Relaxed surfaces of Y4AgCdNa3F18 (P3)

Miller indices refer to the conventional cell with roughly a = 6.0 Å, c = 10.6 Å. A slab's termination, or an adsorbate's site, needn't be the most stable one. Unless it was free, the lattice is the bulk crystal's, which may come from another functional.

A (10-10) slab (2 Ag, 2 Cd, 36 F, 6 Na and 8 Y atoms), relaxed in r2SCAN with the first 25 atoms held:
54
Lattice="5.984 0 0 0 10.6303 0 0 0 25.9446" pbc="T T F"
F 5.404 3.546 11.025
F 5.277 7.191 10.992
F 5.294 10.615 11.023
Ag 2.992 3.611 11.385
Cd 2.992 6.998 11.385
Y 2.992 10.627 11.385
F 1.33 1.572 11.527
F 1.385 8.952 11.542
F 1.213 5.493 11.572
F 3.932 8.952 12.699
F 3.946 1.572 12.753
F 4.044 5.493 12.832
Na 0 0.526 13.112
Na 0 4.146 13.112
Na 0 7.37 13.112
F 2.19 7.191 13.56
F 2.155 10.615 13.56
F 2.098 3.546 13.653
F 4.466 3.546 14.659
Y 2.992 1.838 14.84
Y 2.992 5.345 14.84
F 4.501 7.191 14.785
Y 2.992 8.881 14.84
F 4.519 10.615 14.754
F 0.728 5.493 14.933
F 1.554 5.366 7.856
Na 3.126 7.004 8.136
Na 3.109 3.766 8.225
F 5.257 3.468 8.346
F 5.338 7.261 8.302
F 5.383 0.008 8.38
F 1.479 3.366 9.522
Y 0.14 5.323 9.557
F 3.848 5.456 9.643
F 1.543 7.272 9.607
F 1.556 10.607 9.562
Y 5.927 1.766 9.714
Y 5.947 8.911 9.695
F 3.717 1.646 9.943
F 3.681 8.909 9.96
F 0.686 8.967 14.987
F 0.702 1.613 15.051
F 2.282 0.053 16.205
F 2.287 7.096 16.166
F 2.393 3.507 16.311
Cd 0.003 7.156 16.467
Y 0.004 10.585 16.547
Ag 5.957 3.57 16.577
F 4.355 8.994 16.647
F 4.324 1.598 16.721
F 4.539 5.455 16.69
F 0.657 8.855 17.721
F 0.642 1.429 18.025
Na 2.679 2.035 18.068

A (10-10) slab (2 Ag, 2 Cd, 36 F, 6 Na and 8 Y atoms), relaxed in r2SCAN with the first 19 atoms held:
54
Lattice="5.984 0 0 0 10.6303 0 0 0 25.6096" pbc="T T F"
F 5.404 3.546 11.104
F 5.277 7.191 11.071
F 5.294 10.615 11.101
Ag 2.992 3.611 11.464
Cd 2.992 6.998 11.464
Y 2.992 10.627 11.464
F 1.33 1.572 11.606
F 1.385 8.952 11.621
F 1.213 5.493 11.651
F 3.946 1.572 12.832
F 3.932 8.952 12.777
F 4.044 5.493 12.911
Na 0 0.526 13.191
Na 0 4.146 13.191
Na 0 7.37 13.191
F 2.19 7.191 13.639
F 2.155 10.615 13.639
F 2.098 3.546 13.732
F 4.466 3.546 14.738
F 1.474 1.818 7.889
F 1.431 5.377 7.896
Na 3.094 0.365 8.109
Na 2.871 3.632 8.179
Na 3.069 6.842 8.19
F 5.253 7.3 8.379
F 5.276 10.548 8.391
F 5.129 3.533 8.464
Y 0.08 1.833 9.637
F 1.55 10.492 9.616
Y 0.07 5.342 9.663
F 1.52 7.298 9.654
F 1.459 3.581 9.759
F 3.78 5.499 9.784
Y 5.913 8.891 9.805
F 3.733 1.539 9.887
F 3.648 8.964 9.987
F 4.49 0.013 14.795
F 4.479 7.208 14.808
Y 3.002 1.852 14.947
Y 2.958 8.875 14.926
Y 3.021 5.349 14.951
F 0.747 5.486 15.018
F 0.636 8.966 14.999
F 0.714 1.593 15.131
F 2.264 7.134 16.25
F 2.251 0.037 16.291
F 2.382 3.553 16.31
Cd 5.976 7.135 16.535
Y 5.959 10.521 16.498
Ag 0.031 3.621 16.593
F 4.528 5.493 16.747
F 4.358 8.977 16.674
F 4.585 1.577 16.834
F 0.635 8.89 17.756

A (10-13) slab (4 Ag, 4 Cd, 72 F, 12 Na and 16 Y atoms), relaxed in r2SCAN with the first 39 atoms held:
108
Lattice="5.984 0 0 2.992 18.8337 0 0 0 26.9611" pbc="T T F"
F 2.302 11.994 11.394
F 5.404 18.281 11.41
Cd 2.992 5.376 11.537
F 5.277 5.809 11.475
Y 5.984 11.702 11.608
Ag 2.992 18.02 11.667
Y 2.992 1.591 12.123
Y 5.984 7.864 12.116
F 6.692 13.838 12.056
Y 2.992 14.167 12.153
F 0.728 1.598 12.297
F 3.66 7.693 12.321
Na 5.984 4.16 12.82
F 5.147 9.9 12.826
F 2.19 3.689 12.925
F 8.082 16.111 12.894
Na 2.992 10.575 13.02
F 4.322 12.474 12.989
Na 5.984 16.896 13.083
F 1.385 6.35 13.239
F 4.205 0.094 13.325
F 1.527 8.914 13.5
F 4.466 15.281 13.461
F 4.501 2.678 13.616
F 6.938 11.461 13.681
F 3.932 5.395 13.892
F 4.044 17.887 14.037
F 5.294 7.716 14.319
F 2.412 14.003 14.335
F 2.285 1.531 14.4
Cd 5.984 1.098 14.462
Y 2.992 7.424 14.533
Ag 5.984 13.742 14.592
Y 2.992 3.586 15.041
F 3.7 9.561 14.981
Y 2.992 16.147 15.048
Y 5.984 9.89 15.078
F 0.668 3.415 15.246
F 6.712 16.153 15.222
F 3.364 1.021 7.79
F 7.594 17.2 7.775
F 4.561 11.094 7.876
F 3.325 13.92 7.891
F 6.406 7.57 7.986
F 5.552 4.013 8.323
F 2.178 10.073 8.542
F 5.211 16.152 8.492
Ag 3.315 3.178 8.644
Cd 5.999 9.704 8.696
Y 3.052 16.024 8.817
Y 3.025 12.085 9.118
F 3.822 18.109 9.159
Y 6.059 18.307 9.171
Y 5.887 5.881 9.272
F 3.701 5.756 9.371
F 6.702 11.956 9.448
Na 6.032 2.294 9.961
Na 2.94 8.601 10.05
F 8.14 14.2 9.989
F 2.137 1.632 10.051
F 5.068 8.022 10.063
Na 5.999 14.84 10.101
F 7.352 16.692 10.228
F 1.27 4.449 10.34
F 4.335 10.607 10.409
F 4.481 0.72 10.517
F 4.517 13.168 10.518
F 1.473 7.03 10.627
F 4.001 15.725 10.873
F 6.934 9.66 11.008
F 4.102 3.361 11.137
F 5.077 11.87 15.74
Na 5.951 18.661 15.694
F 2.153 5.62 15.83
F 8.181 18.202 15.788
F 1.344 8.259 15.922
Na 2.938 12.507 15.894
Na 6.039 6.456 16.194
F 4.415 2.075 16.26
F 4.137 14.609 16.298
F 4.583 4.699 16.425
F 7.395 10.986 16.46
F 3.952 7.249 16.559
F 4.473 17.161 16.639
F 0.992 1.086 16.783
F 7.237 13.576 17.129
F 2.309 3.309 17.252
F 5.278 9.758 17.265
Cd 5.97 15.604 17.307
Y 6.023 3.22 17.415
F 8.122 16.143 17.475
Ag 2.915 9.488 17.659
Y 5.832 11.973 17.883
Y 8.877 18.293 17.934
Y 3.126 5.749 18.023
F 3.674 12.023 18.089
F 6.712 18.484 18.068
F 0.9 5.102 18.179
Na 3.133 14.274 18.414
Na 3.364 1.787 18.538
F 1.981 7.527 18.576
F 4.298 3.895 18.797
F 5.352 14.057 18.766
F 5.663 1.535 18.869
F 4.588 6.775 19.123
Na 6.026 8.479 19.069
F 6.584 10.744 19.392
F 3.875 17.219 19.382

A (11-20) slab (4 Ag, 4 Cd, 72 F, 12 Na and 16 Y atoms), relaxed in r2SCAN with the first 39 atoms held:
108
Lattice="10.3645 0 0 0 10.6303 0 0 0 27.3576" pbc="T T F"
F 2.12 7.191 11.542
F 2.09 10.615 11.56
F 2.088 3.546 11.669
Na 0 0.526 12.249
Y 3.455 1.838 12.249
Ag 6.91 3.611 12.249
Na 0 4.146 12.249
Y 3.455 5.345 12.249
Cd 6.91 6.998 12.249
Na 0 7.37 12.249
Y 3.455 8.881 12.249
Y 6.91 10.627 12.249
F 8.38 8.952 12.917
F 8.421 1.572 12.957
F 8.544 5.493 12.977
F 5.541 1.572 13.204
F 5.596 8.952 13.189
F 5.462 5.493 13.301
F 1.54 5.493 13.462
F 1.585 1.572 13.579
F 1.571 8.952 13.634
F 3.636 3.546 13.724
F 3.51 7.191 13.759
F 3.54 10.615 13.777
F 9.823 3.546 14.348
F 9.917 7.191 14.439
F 9.917 10.615 14.404
F 7.302 7.191 14.534
F 7.272 10.615 14.552
F 7.27 3.546 14.661
Na 5.182 0.526 15.241
Y 8.637 1.838 15.241
Ag 1.727 3.611 15.241
Na 5.182 4.146 15.241
Y 8.637 5.345 15.241
Cd 1.727 6.998 15.241
Na 5.182 7.37 15.241
Y 8.637 8.881 15.241
Y 1.727 10.627 15.241
F 3.302 0.361 7.874
F 1.542 8.765 7.997
F 3.867 6.588 8.164
F 9.935 0.047 8.341
F 9.796 3.569 8.316
F 9.892 7.043 8.416
F 7.407 0.043 8.472
F 7.392 7.258 8.48
F 7.278 3.599 8.584
Na 5.112 0.735 9.116
Na 5.062 4.703 9.178
Cd 1.937 6.984 9.156
Na 5.263 7.859 9.191
Y 1.771 10.521 9.227
Y 8.618 1.833 9.283
Ag 1.592 3.55 9.31
Y 8.658 5.371 9.319
Y 8.73 8.891 9.26
F 3.161 1.705 10.023
F 3.314 8.981 9.973
F 0.361 1.587 10.128
F 3.075 5.228 10.073
F 0.284 5.469 10.298
F 0.324 8.988 10.327
F 6.756 5.512 10.463
F 6.762 1.584 10.555
F 6.793 8.978 10.603
F 8.822 3.538 10.73
F 8.723 0.029 10.784
F 8.696 7.195 10.779
F 4.671 3.588 11.341
F 4.747 0.011 11.388
F 4.729 7.149 11.378
F 3.149 1.569 16.035
F 3.212 8.808 15.954
F 0.378 1.588 16.148
F 3.219 5.622 16.147
F 0.493 8.869 16.13
F 0.336 5.489 16.183
F 6.709 5.486 16.463
F 6.816 1.595 16.555
F 6.741 8.977 16.572
F 8.816 3.545 16.733
F 8.748 7.181 16.73
F 8.785 10.596 16.734
F 4.807 0.073 17.335
F 4.394 3.557 17.254
F 4.768 7.2 17.492
F 2.071 10.426 17.544
Y 7.014 0.03 18.229
Na 0.043 6.62 18.247
Y 3.693 9.008 18.197
Na 0.05 0.433 18.305
Cd 7.046 7.052 18.298
Y 3.513 1.784 18.397
Ag 6.932 3.656 18.43
Y 3.613 5.339 18.355
Na 10.131 3.574 18.58
F 1.516 4.954 18.559
F 1.431 2.084 18.773
F 2.471 7.339 18.806
F 8.559 5.489 18.877
F 8.27 8.935 18.87
F 8.523 1.409 18.961
F 5.697 1.643 19.109
F 5.682 9.016 19.151
F 5.589 5.63 19.299
F 3.616 3.571 19.651
F 3.439 10.598 19.667
